Relaxed structures from a DFT study of Se on O's site in ZnO (P63mc)

They can include metastable forms, forms that only their symmetry keeps from distorting, and reference structures, such as a clean host or a free molecule. Many lattices were held, and may come from another functional. Learned potentials proposed many of the starting structures, and made any amorphous part.

A supercell with the defect (69 O, 1 Se and 70 Zn atoms), relaxed in r2SCAN:
140
Lattice="0 11.2078 -5.2115 8.0885 -8.4059 -5.2115 -8.0885 -8.4059 -5.2115" pbc="T T T"
O -0.035 -9.299 -13.655
O -0.009 -3.747 -13.631
Zn 3.236 -1.888 -13.065
Zn -0.021 -7.444 -13.01
Zn -1.636 -4.664 -13.012
Zn 1.627 -4.666 -13.046
Zn -3.239 -1.862 -13.03
Zn 0 -1.888 -13.011
O 0.004 -13.079 -11.054
O -1.613 -10.276 -11.057
O 1.616 -4.665 -11.063
O -3.233 -1.858 -11.054
O 3.235 -1.881 -11.086
O -4.853 0.937 -11.052
O -1.613 0.921 -11.055
O 1.614 -10.256 -11.037
O -0.002 -7.464 -11.039
O 3.235 -7.473 -11.035
O -1.64 -4.675 -11.038
O -0.009 -1.883 -11.044
O 1.617 0.929 -11.038
O 4.854 0.929 -11.038
Zn 1.621 -0.958 -10.457
Zn 4.849 -0.958 -10.457
Zn -0.037 -14.929 -10.385
Zn -1.62 -12.141 -10.441
Zn 1.582 -12.116 -10.385
Zn -0.012 -9.33 -10.416
Zn -1.641 -6.547 -10.42
Zn 1.617 -6.528 -10.432
Zn -0.01 -3.754 -10.422
Zn -3.256 -3.73 -10.417
Zn 3.235 -3.737 -10.435
Zn -4.852 -0.935 -10.424
Zn -1.614 -0.942 -10.414
Zn -6.476 1.824 -10.383
Zn -3.231 1.826 -10.383
Zn -0.008 1.877 -10.446
Zn 3.235 1.87 -10.433
Zn 6.481 1.876 -10.445
O -1.603 -12.184 -8.464
O -3.177 -9.429 -8.453
Se -4.855 -6.529 -8.484
O 1.651 -6.52 -8.457
O 4.82 -6.52 -8.456
O 3.235 -3.726 -8.459
O 1.62 -0.966 -8.485
O 4.851 -0.966 -8.484
O -0.012 1.896 -8.477
O 6.483 1.897 -8.477
O -4.853 4.661 -8.49
O 1.599 4.692 -8.479
O 4.872 4.691 -8.479
O 1.606 -12.144 -8.417
O 0.016 -9.35 -8.438
O 3.235 -9.342 -8.43
O -1.522 -6.544 -8.447
O -0.008 -3.742 -8.447
O 6.479 -3.742 -8.447
O -6.517 -3.627 -8.441
O -3.189 -3.627 -8.441
O -4.853 -0.914 -8.444
O -1.582 -0.893 -8.443
O -6.472 1.858 -8.416
O -3.234 1.858 -8.416
O 3.236 1.871 -8.445
O -1.608 4.659 -8.42
Zn 1.583 0.906 -7.928
Zn 4.889 0.906 -7.929
Zn 3.235 3.784 -7.921
Zn -4.852 -10.26 -7.822
Zn -1.568 -10.344 -7.815
Zn 1.628 -10.282 -7.804
Zn 4.843 -10.282 -7.804
Zn 0.078 -7.481 -7.825
Zn 3.235 -7.472 -7.817
Zn -1.636 -4.678 -7.825
Zn 1.62 -4.654 -7.832
Zn 4.851 -4.653 -7.833
Zn 0.005 -1.879 -7.821
Zn 3.236 -1.866 -7.817
Zn 6.465 -1.878 -7.822
Zn -6.502 -1.774 -7.802
Zn -3.203 -1.775 -7.803
Zn -4.852 0.942 -7.795
Zn -1.598 0.962 -7.797
Zn -3.245 3.74 -7.836
Zn 0.017 3.74 -7.801
Zn -1.618 6.517 -7.801
Zn 1.621 6.546 -7.817
Zn -2.963 -7.636 -7.695
Zn -4.854 -4.336 -7.692
O 1.564 0.9 -5.962
O 4.907 0.899 -5.963
O 3.236 3.805 -5.956
O 0.01 -7.467 -5.852
O 6.46 -7.467 -5.852
O 1.625 -4.654 -5.855
O 4.846 -4.654 -5.856
O -3.234 3.74 -5.851
O -3.183 -7.506 -5.752
O 3.235 -7.471 -5.838
O -1.621 -4.674 -5.842
O -0.005 -1.87 -5.846
O -3.231 -1.85 -5.826
O 3.235 -1.85 -5.84
O -1.615 0.942 -5.828
O 0.023 3.73 -5.826
O -1.609 6.522 -5.833
O 1.616 6.548 -5.842
O -0.005 9.326 -5.844
O -6.524 -7.506 -5.75
O -4.853 -4.606 -5.745
Zn 3.235 1.87 -5.617
Zn -4.853 -6.539 -5.284
Zn -1.582 -6.525 -5.174
Zn 1.617 -6.518 -5.236
Zn 4.853 -6.518 -5.236
Zn -3.199 -3.711 -5.174
Zn 0.003 -3.736 -5.23
Zn 3.235 -3.718 -5.214
Zn -4.853 -0.929 -5.195
Zn -1.606 -0.924 -5.205
Zn 1.612 -0.919 -5.216
Zn 4.858 -0.92 -5.216
Zn -3.236 1.877 -5.22
Zn 0.023 1.859 -5.208
Zn -1.608 4.652 -5.211
Zn 1.639 4.676 -5.206
Zn -0.004 7.462 -5.203
O -0.015 -3.778 -3.253
O -3.224 -3.738 -3.206
O 3.236 -3.732 -3.237
O 1.559 -1.024 -3.24
O -1.634 -0.944 -3.227
O -0.097 1.862 -3.236
Zn -0.053 -1.939 -2.604
Zn -1.693 0.924 -2.613
Zn 0.018 3.729 -2.613
Zn 1.343 0.769 -2.482
